Relaxed structures from a DFT study of a free-standing (110) film of 3 cation layers cut from zinc blende (F-43m) AlN; indexed on a 4.4 × 4.4 × 4.4 Å cell, bare

They can include metastable forms, forms that only their symmetry keeps from distorting, and reference structures, such as a clean host or a free molecule. Many lattices were held, and may come from another functional. Learned potentials proposed many of the starting structures, and made any amorphous part.

A film (3 Al and 3 N atoms), relaxed in r2SCAN+rVV10:
6
Lattice="3.0847 0 0 0 4.3624 0 0 0 17.1" pbc="T T F"
N 1.52 3.3 7.013
Al 3.063 4.18 7.166
N 3.062 1.106 8.55
Al 1.52 2.182 8.55
Al 3.063 4.18 9.933
N 1.52 3.3 10.087
